Relaxed structures: Pt(111) on TiO2(110) (rutile structure)

The metal film is strained to fit the substrate, and the learned potential PET-MAD placed it. DFT then relaxed the substrate's upper half and the film's two nearest planes, with the rest of the film rigid.

The strained film alone (48 Pt atoms), relaxed in r2SCAN+rVV10:
48
Lattice="-6.4818 2.9518 0 -6.4818 -8.8555 0 0 0 29.0222" pbc="T T F"
Pt -6.764 -8.305 16.465
Pt -5.145 -6.093 16.46
Pt -7.847 -5.847 16.458
Pt -10.546 -5.601 16.458
Pt -3.521 -3.878 16.457
Pt -6.227 -3.633 16.465
Pt -8.929 -3.389 16.458
Pt -1.9 -1.661 16.455
Pt -4.608 -1.422 16.456
Pt -7.309 -1.172 16.451
Pt -2.988 0.795 16.457
Pt -5.683 1.04 16.45
Pt -8.085 -7.888 18.826
Pt -6.463 -5.672 18.83
Pt -9.164 -5.428 18.829
Pt -11.866 -5.181 18.831
Pt -4.843 -3.459 18.826
Pt -7.543 -3.213 18.829
Pt -10.244 -2.968 18.83
Pt -3.223 -1.246 18.828
Pt -5.923 -0.999 18.829
Pt -8.622 -0.753 18.83
Pt -4.303 1.214 18.829
Pt -7.002 1.461 18.827
Pt -6.692 -7.732 21.167
Pt -9.393 -7.486 21.167
Pt -5.072 -5.518 21.167
Pt -7.772 -5.272 21.167
Pt -10.473 -5.026 21.167
Pt -3.451 -3.304 21.167
Pt -6.152 -3.058 21.167
Pt -8.853 -2.812 21.167
Pt -1.831 -1.09 21.167
Pt -4.531 -0.844 21.167
Pt -7.232 -0.598 21.167
Pt -5.612 1.615 21.167
Pt -5.252 -7.076 23.434
Pt -7.952 -6.83 23.434
Pt -10.653 -6.584 23.434
Pt -3.631 -4.862 23.434
Pt -6.332 -4.616 23.434
Pt -9.033 -4.37 23.434
Pt -2.011 -2.648 23.434
Pt -4.711 -2.402 23.434
Pt -7.412 -2.156 23.434
Pt -0.39 -0.434 23.434
Pt -3.091 -0.188 23.434
Pt -5.792 0.058 23.434

The substrate's slab alone (48 O and 24 Ti atoms), relaxed in r2SCAN+rVV10:
72
Lattice="-6.4818 2.9518 0 -6.4818 -8.8555 0 0 0 29.0222" pbc="T T F"
O -9.721 -5.894 5.5
O -9.721 -2.942 5.5
O -3.239 -2.942 5.5
O -3.239 0.01 5.5
Ti -9.721 -7.364 6.58
O -7.681 -7.371 6.554
O -11.76 -4.42 6.556
Ti -9.721 -4.412 6.58
O -7.681 -4.42 6.554
O -5.279 -4.42 6.556
Ti -3.239 -4.412 6.58
O -7.681 -1.468 6.554
O -5.279 -1.468 6.556
Ti -3.239 -1.46 6.58
O -1.199 -1.468 6.554
O -5.279 1.484 6.556
Ti -6.48 -8.854 6.844
Ti -6.48 -5.902 6.844
Ti -6.48 -2.95 6.844
Ti -6.48 0.002 6.844
O -9.721 -5.902 8.021
O -9.721 -2.95 8.021
O -3.239 -2.95 8.021
O -3.239 0.001 8.021
O -6.481 -8.854 8.69
O -6.481 -5.902 8.69
O -6.481 -2.95 8.69
O -6.481 0.002 8.69
O -8.454 -7.38 9.963
Ti -6.482 -7.38 9.963
Ti -9.723 -5.904 9.963
O -10.991 -4.428 9.963
O -8.454 -4.428 9.963
Ti -6.482 -4.428 9.963
O -4.509 -4.428 9.963
Ti -9.723 -2.952 9.963
Ti -3.241 -2.952 9.963
O -8.454 -1.476 9.963
Ti -6.482 -1.476 9.963
O -4.509 -1.476 9.963
O -1.972 -1.476 9.963
Ti -3.241 0 9.963
Ti -6.482 1.476 9.963
O -4.509 1.476 9.963
O -6.482 -8.854 11.236
O -6.482 -5.902 11.236
O -6.482 -2.95 11.236
O -6.482 0.001 11.236
O -9.722 -5.909 11.905
O -9.722 -2.957 11.905
O -3.24 -2.957 11.905
O -3.24 -0.005 11.905
Ti -6.481 -8.852 13.083
Ti -6.481 -5.9 13.083
Ti -6.481 -2.948 13.083
Ti -6.481 0.004 13.083
Ti -9.722 -7.361 13.347
Ti -9.722 -4.409 13.347
Ti -3.24 -4.409 13.347
Ti -3.24 -1.457 13.347
O -7.682 -7.376 13.371
O -11.761 -4.425 13.37
O -7.682 -4.425 13.371
O -5.279 -4.425 13.37
O -7.682 -1.473 13.371
O -5.279 -1.473 13.37
O -1.2 -1.473 13.371
O -5.279 1.479 13.37
O -9.722 -5.897 14.428
O -9.722 -2.945 14.428
O -3.24 -2.945 14.428
O -3.24 0.007 14.428

The strained film alone (48 Pt atoms), relaxed in r2SCAN+rVV10:
48
Lattice="-6.4818 2.9518 0 -6.4818 -8.8555 0 0 0 29.0222" pbc="T T F"
Pt -5.538 -6.497 16.571
Pt -8.239 -6.251 16.571
Pt -10.94 -6.005 16.571
Pt -3.918 -4.283 16.571
Pt -6.619 -4.037 16.571
Pt -9.319 -3.791 16.571
Pt -2.297 -2.069 16.571
Pt -4.998 -1.823 16.571
Pt -7.699 -1.577 16.571
Pt -0.677 0.145 16.571
Pt -3.378 0.391 16.571
Pt -6.079 0.637 16.571
Pt -8.406 -7.818 18.913
Pt -6.786 -5.604 18.913
Pt -9.486 -5.358 18.913
Pt -12.187 -5.112 18.913
Pt -5.165 -3.39 18.913
Pt -7.866 -3.144 18.913
Pt -10.567 -2.898 18.913
Pt -3.545 -1.176 18.913
Pt -6.245 -0.93 18.913
Pt -8.946 -0.684 18.913
Pt -4.625 1.284 18.913
Pt -7.326 1.53 18.913
Pt -6.944 -7.167 21.228
Pt -9.645 -6.921 21.228
Pt -5.324 -4.953 21.228
Pt -8.024 -4.707 21.228
Pt -10.725 -4.461 21.228
Pt -3.703 -2.739 21.228
Pt -6.404 -2.493 21.228
Pt -9.105 -2.247 21.228
Pt -2.083 -0.525 21.228
Pt -4.783 -0.279 21.228
Pt -7.484 -0.033 21.228
Pt -5.864 2.181 21.228
Pt -5.504 -6.511 23.495
Pt -8.204 -6.265 23.495
Pt -10.905 -6.019 23.495
Pt -3.883 -4.297 23.495
Pt -6.584 -4.051 23.495
Pt -9.285 -3.805 23.495
Pt -2.263 -2.083 23.495
Pt -4.963 -1.837 23.495
Pt -7.664 -1.591 23.495
Pt -0.642 0.131 23.495
Pt -3.343 0.377 23.495
Pt -6.044 0.623 23.495
